Relaxed structures: P4/nbm BaAl2Te4(100) on I-42d CuInSe2(101)

2 cells of BaAl2Te4(100) on 3 of CuInSe2(101), with [01-1] along [1-3-1]; the film is strained by +1.6% and −3.4% in the plane and +1.0% along its normal. The learned potential PET-MAD placed the film on the substrate, for up to three pairs of terminations. DFT then relaxed up to 6 Å on each side of the interface, with the rest of the substrate held and the rest of the film rigid, and the same atoms of each slab alone.

The interface (20 Al, 10 Ba, 30 Cu, 30 In, 60 Se and 40 Te atoms), relaxed in r2SCAN+rVV10:
190
Lattice="8.6791 6.4874 0 -8.6791 6.4874 0 0 0 60.48" pbc="T T F"
Se -4.401 5.8 6.737
Se 1.385 5.8 6.737
Se 7.171 5.8 6.737
Se -1.185 3.359 7.905
Se -4.078 9.846 7.905
Se 1.708 9.846 7.905
In -5.349 7.661 8.113
In 0.437 7.661 8.113
In 6.223 7.661 8.113
In -2.87 5.156 8.68
In 2.916 5.156 8.68
In 0.023 11.643 8.68
Se -7.359 7.267 9.64
Se -1.573 7.267 9.64
Se 4.214 7.267 9.64
Cu -0.144 2.715 9.962
Cu -3.037 9.202 9.962
Cu 2.749 9.202 9.962
Se -4.494 4.567 10.675
Se 1.292 4.567 10.675
Se -1.601 11.055 10.675
Cu -5.768 6.517 11.304
Cu 0.018 6.517 11.304
Cu 5.804 6.517 11.304
Se -1.458 1.921 11.831
Se -4.351 8.408 11.831
Se 1.434 8.408 11.831
In -2.893 3.944 12.626
In 2.893 3.944 12.626
In 0 10.431 12.626
Se -7.058 5.888 13.273
Se -1.272 5.888 13.273
Se 4.514 5.888 13.273
In 0 1.345 13.921
In -2.893 7.833 13.921
In 2.893 7.833 13.921
Se -4.34 3.368 14.724
Se 1.446 3.368 14.724
Se -1.446 9.855 14.724
Cu -5.786 5.234 15.215
Cu 0 5.234 15.215
Cu 5.786 5.234 15.215
Se -4.514 7.178 15.863
Se 1.272 7.178 15.863
Se 7.058 7.178 15.863
Cu -2.893 2.635 16.51
Cu 2.893 2.635 16.51
Cu 0 9.123 16.51
Se -1.447 4.502 17.001
Se 4.34 4.502 17.001
Se 1.446 10.989 17.001
In 0 0.037 17.805
In -2.893 6.524 17.805
In 2.893 6.524 17.805
Se 1.621 1.981 18.452
Se -1.272 8.469 18.452
Se 4.514 8.469 18.452
In 0 3.926 19.099
In -2.893 10.413 19.099
In 2.893 10.413 19.099
Se -4.34 5.948 19.903
Se 1.447 5.948 19.903
Se 7.233 5.948 19.903
Cu -5.786 7.814 20.394
Cu 0 7.814 20.394
Cu 5.786 7.814 20.394
Se -1.621 3.271 21.042
Se 4.165 3.271 21.042
Se 1.272 9.759 21.042
Cu -2.893 5.216 21.689
Cu 2.893 5.216 21.689
Cu 0 11.703 21.689
Se -7.233 7.082 22.18
Se -1.446 7.082 22.18
Se 4.339 7.082 22.18
In 0 2.617 22.984
In -2.893 9.104 22.984
In 2.893 9.104 22.984
Se -4.165 4.561 23.631
Se 1.621 4.561 23.631
Se -1.272 11.049 23.631
In -5.786 6.506 24.278
In 0 6.506 24.278
In 5.786 6.506 24.278
Se -1.446 2.041 25.082
Se -4.339 8.528 25.082
Se 1.447 8.528 25.082
Cu -2.893 3.907 25.573
Cu 2.893 3.907 25.573
Cu 0 10.395 25.573
Se -7.407 5.852 26.22
Se -1.621 5.852 26.22
Se 4.165 5.851 26.22
Cu 0.078 1.347 26.771
Cu -2.96 7.763 26.949
Cu 2.865 7.774 26.886
Se 4.286 9.687 27.259
Se 1.5 3.147 27.4
Se -1.453 9.613 27.396
In 0.104 5.235 28.075
In 5.684 5.07 28.183
In -5.753 5.227 28.169
Se 7.355 7.033 28.545
Se 1.57 7.238 28.845
Se -4.182 7.185 28.99
In -2.781 2.642 29.2
In -0.16 9.089 29.618
In 2.728 2.539 29.669
Se -1.547 4.848 30.052
Cu -8.5 6.491 30.196
Se 4.191 4.644 30.295
Cu 3.379 6.928 30.285
Se 1.508 11.017 30.258
Cu -2.719 6.906 30.904
Cu -0.221 3.3 30.996
Se 4.886 8.336 31.343
Cu 3.006 9.651 31.379
Se 1.117 1.608 31.568
Se -1.402 8.656 31.834
Cu -3.218 10.169 32.09
Te -2.868 5.823 33.45
Te 6.223 5.917 33.642
Te 3.404 2.937 33.665
Te 2.657 9.232 33.919
Ba 0.346 1.244 34.922
Al 4.522 7.551 34.897
Ba 0.025 7.398 34.974
Al -4.035 7.589 35.026
Al -4.268 4.316 35.063
Al 4.841 4.394 35.242
Te -2.671 2.694 36.352
Te -5.609 6.043 36.486
Te 3.154 5.958 36.491
Te -2.504 9.104 36.59
Te 7.497 5.956 37.845
Te 1.698 2.732 37.887
Te -1.254 5.899 37.912
Te 1.661 9.182 37.87
Al 0.233 1.079 39.336
Al 0.235 4.322 39.345
Ba -4.107 7.563 39.343
Al 0.233 7.567 39.336
Ba 4.572 7.562 39.343
Al 0.235 10.81 39.345
Te -1.227 2.709 40.798
Te -6.988 5.937 40.799
Te 1.691 5.937 40.799
Te -1.227 9.196 40.798
Te 3.111 2.707 42.2
Te -2.644 5.935 42.2
Te 6.035 5.935 42.2
Te 3.111 9.195 42.2
Ba 0.232 1.082 43.657
Al -4.11 4.324 43.652
Al 4.569 4.324 43.652
Al -4.102 7.566 43.66
Ba 0.232 7.569 43.657
Al 4.577 7.566 43.66
Te -2.652 2.718 45.117
Te -5.563 5.932 45.113
Te 3.116 5.932 45.113
Te -2.652 9.205 45.117
Te 1.691 2.715 46.51
Te -1.221 5.931 46.509
Te 7.458 5.931 46.509
Te 1.691 9.202 46.51
Al 0.233 1.079 47.964
Al 0.235 4.322 47.973
Ba -4.107 7.563 47.97
Al 0.233 7.567 47.964
Ba 4.572 7.562 47.97
Al 0.235 10.81 47.973
Te -1.239 2.717 49.41
Te -6.974 5.93 49.409
Te 1.705 5.929 49.409
Te -1.239 9.204 49.41
Te 3.13 2.707 50.871
Te -2.657 5.937 50.873
Te 6.022 5.937 50.873
Te 3.13 9.195 50.871
Ba 0.235 1.087 52.117
Ba 0.235 7.574 52.117
Al -4.108 4.324 52.365
Al 4.571 4.324 52.365
Al -4.106 7.563 52.383
Al 4.573 7.563 52.383
Te -2.585 2.694 53.762
Te -5.63 5.949 53.764
Te 3.049 5.949 53.764
Te -2.585 9.182 53.762

The strained slab of P4/nbm BaAl2Te4(100) alone (20 Al, 10 Ba and 40 Te atoms), relaxed in r2SCAN+rVV10:
70
Lattice="8.6791 6.4874 0 -8.6791 6.4874 0 0 0 33.6" pbc="T T F"
Te 3.066 2.697 6.687
Te -2.596 5.937 6.688
Te 6.084 5.938 6.688
Te 3.065 9.184 6.687
Al -4.106 4.318 8.092
Al 4.574 4.317 8.092
Al -4.106 7.561 8.076
Al 4.574 7.561 8.076
Ba 0.233 1.075 8.303
Ba 0.234 7.562 8.302
Te -2.663 2.699 9.586
Te -5.551 5.937 9.584
Te 3.129 5.936 9.584
Te -2.663 9.185 9.585
Te 1.705 2.717 11.049
Te -1.239 5.921 11.048
Te 7.44 5.921 11.048
Te 1.705 9.204 11.049
Al 0.232 1.077 12.484
Al 0.233 4.319 12.493
Ba -4.109 7.56 12.49
Al 0.232 7.564 12.484
Ba 4.57 7.559 12.49
Al 0.233 10.807 12.493
Te -1.228 2.706 13.945
Te -6.989 5.934 13.946
Te 1.69 5.934 13.946
Te -1.228 9.193 13.945
Te 3.11 2.704 15.347
Te -2.645 5.932 15.348
Te 6.034 5.932 15.348
Te 3.11 9.192 15.347
Ba 0.231 1.079 16.805
Al -4.111 4.321 16.799
Al 4.568 4.321 16.799
Al -4.103 7.563 16.807
Ba 0.231 7.566 16.805
Al 4.576 7.563 16.807
Te -2.653 2.715 18.264
Te -5.564 5.929 18.261
Te 3.114 5.929 18.261
Te -2.653 9.202 18.264
Te 1.69 2.712 19.657
Te -1.222 5.928 19.657
Te 7.457 5.928 19.657
Te 1.69 9.199 19.657
Al 0.232 1.077 21.111
Al 0.233 4.319 21.12
Ba -4.109 7.56 21.117
Al 0.232 7.564 21.111
Ba 4.57 7.559 21.117
Al 0.233 10.807 21.12
Te -1.24 2.714 22.557
Te -6.975 5.927 22.556
Te 1.704 5.927 22.556
Te -1.241 9.201 22.557
Te 3.129 2.704 24.018
Te -2.658 5.934 24.02
Te 6.021 5.934 24.02
Te 3.129 9.192 24.018
Ba 0.234 1.083 25.264
Ba 0.234 7.571 25.264
Al -4.109 4.321 25.512
Al 4.57 4.321 25.512
Al -4.107 7.56 25.53
Al 4.572 7.56 25.53
Te -2.586 2.691 26.909
Te -5.631 5.946 26.911
Te 3.048 5.946 26.911
Te -2.586 9.179 26.909

The interface (20 Al, 10 Ba, 30 Cu, 30 In, 60 Se and 40 Te atoms), relaxed in r2SCAN+rVV10:
190
Lattice="8.6791 6.4874 0 -8.6791 6.4874 0 0 0 60.48" pbc="T T F"
Se 1.609 2.059 6.732
Se -1.284 8.546 6.732
Se 4.502 8.546 6.732
Cu 0.001 0.68 7.506
Cu -2.892 7.167 7.506
Cu 2.894 7.167 7.506
Cu 0.295 3.376 8.101
Cu -2.598 9.863 8.101
Cu 3.188 9.863 8.101
Se -4.482 5.729 8.28
Se 1.304 5.729 8.28
Se 7.09 5.729 8.28
In -5.903 7.874 8.924
In -0.117 7.874 8.924
In 5.669 7.874 8.924
Se -1.355 3.284 9.739
Se -4.248 9.772 9.739
Se 1.538 9.772 9.739
In -2.915 5.309 10.328
In 2.871 5.309 10.328
In -0.022 11.796 10.328
Se -7.224 7.289 11.13
Se -1.438 7.289 11.13
Se 4.348 7.289 11.13
Cu 0 2.654 11.622
Cu -2.893 9.141 11.622
Cu 2.893 9.141 11.622
Se -4.514 4.598 12.269
Se 1.272 4.598 12.269
Se -1.621 11.085 12.269
Cu -5.786 6.542 12.917
Cu 0 6.542 12.917
Cu 5.786 6.542 12.917
Se -1.446 1.922 13.408
Se -4.34 8.409 13.408
Se 1.446 8.409 13.408
In -2.893 3.944 14.212
In 2.893 3.944 14.212
In 0 10.431 14.212
Se -7.058 5.888 14.859
Se -1.272 5.888 14.859
Se 4.514 5.888 14.859
In 0 1.345 15.506
In -2.893 7.833 15.506
In 2.893 7.833 15.506
Se -4.34 3.368 16.31
Se 1.446 3.368 16.31
Se -1.446 9.855 16.31
Cu -5.786 5.234 16.801
Cu 0 5.234 16.801
Cu 5.786 5.234 16.801
Se -4.514 7.178 17.448
Se 1.272 7.178 17.448
Se 7.058 7.178 17.448
Cu -2.893 2.635 18.096
Cu 2.893 2.635 18.096
Cu 0 9.123 18.096
Se -1.447 4.502 18.587
Se 4.34 4.502 18.587
Se 1.446 10.989 18.587
In 0 0.037 19.39
In -2.893 6.524 19.39
In 2.893 6.524 19.39
Se 1.621 1.981 20.038
Se -1.272 8.469 20.038
Se 4.514 8.469 20.038
In 0 3.926 20.685
In -2.893 10.413 20.685
In 2.893 10.413 20.685
Se -4.34 5.948 21.489
Se 1.447 5.948 21.489
Se 7.233 5.948 21.489
Cu -5.786 7.814 21.98
Cu 0 7.814 21.98
Cu 5.786 7.814 21.98
Se -1.621 3.271 22.627
Se 4.165 3.271 22.627
Se 1.272 9.759 22.627
Cu -2.893 5.216 23.275
Cu 2.893 5.216 23.275
Cu 0 11.703 23.275
Se -7.233 7.082 23.765
Se -1.446 7.082 23.765
Se 4.339 7.082 23.765
In 0 2.617 24.569
In -2.893 9.104 24.569
In 2.893 9.104 24.569
Se -4.165 4.561 25.216
Se 1.621 4.561 25.216
Se -1.272 11.049 25.216
In -5.786 6.506 25.864
In 0 6.506 25.864
In 5.786 6.506 25.864
Se -4.357 8.529 26.648
Se 1.448 8.515 26.639
Se -1.466 2.065 26.689
Cu 0.033 10.413 27.131
Cu -2.948 3.901 27.246
Cu 2.868 3.9 27.181
Se -7.525 5.97 27.697
Se -1.592 5.817 27.831
Se 4.231 5.787 27.868
Cu 2.802 7.631 28.408
Cu -2.969 7.713 28.442
Cu -0.089 1.419 28.598
Se -1.426 9.534 28.788
Se 4.017 9.717 28.815
Se 1.492 3.232 29.055
In 5.964 5.125 29.746
In -5.969 5.373 29.688
In 0.065 5.308 29.818
In -2.616 2.886 30.257
Se -4.185 7.055 30.371
Se 1.728 7.151 30.466
Se 7.346 7.206 30.556
In 0.186 9.182 30.816
In 3.077 2.602 31.074
Se 0.904 11.521 31.461
Se -1.643 4.746 31.717
Se -3.395 10.245 31.871
Te 1.088 2.398 33.249
Te 3.476 6.069 33.64
Te -4.943 5.513 33.666
Te 0.205 8.864 33.873
Al 2.222 4.175 34.902
Al -6.335 7.276 34.949
Ba -2.236 3.963 34.998
Al 1.962 10.587 34.96
Ba -2.404 10.869 34.989
Al 1.902 7.355 35.191
Te 0.594 12.367 36.337
Te 0.527 5.534 36.438
Te -5.056 9.019 36.425
Te 3.363 9.013 36.564
Te -0.853 2.469 37.909
Te -3.746 5.753 37.851
Te 4.861 5.785 37.92
Te -0.889 9.007 37.871
Al -2.33 4.135 39.337
Ba 2.01 4.131 39.344
Al -2.332 7.378 39.346
Al 6.347 7.378 39.346
Al -2.33 10.622 39.337
Ba 2.01 10.618 39.344
Te -0.871 5.764 40.799
Te -3.789 8.993 40.8
Te 4.89 8.993 40.8
Te -0.871 12.252 40.799
Te 0.546 2.503 42.201
Te -5.209 5.763 42.201
Te 3.47 5.763 42.201
Te 0.546 8.99 42.201
Ba -2.329 4.137 43.659
Al 2.005 4.134 43.661
Al -6.666 7.379 43.653
Al 2.013 7.379 43.653
Ba -2.329 10.625 43.659
Al 2.005 10.621 43.661
Te 0.555 5.773 45.118
Te -5.213 8.987 45.114
Te 3.466 8.987 45.114
Te 0.555 12.261 45.118
Te -0.877 2.499 46.51
Te -3.789 5.77 46.511
Te 4.89 5.77 46.511
Te -0.877 8.987 46.51
Al -2.33 4.135 47.965
Ba 2.01 4.131 47.971
Al -2.332 7.378 47.974
Al 6.347 7.378 47.974
Al -2.33 10.622 47.965
Ba 2.01 10.618 47.971
Te -0.858 5.772 49.411
Te -3.803 8.985 49.41
Te 4.876 8.985 49.41
Te -0.858 12.26 49.411
Te 0.559 2.505 50.874
Te -5.227 5.763 50.872
Te 3.452 5.763 50.872
Te 0.559 8.992 50.874
Ba -2.333 4.142 52.118
Ba -2.333 10.629 52.118
Al 2.009 4.131 52.384
Al -6.669 7.379 52.366
Al 2.01 7.379 52.366
Al 2.009 10.619 52.384
Te 0.488 5.75 53.763
Te -5.147 9.005 53.765
Te 3.532 9.005 53.765
Te 0.488 12.237 53.763
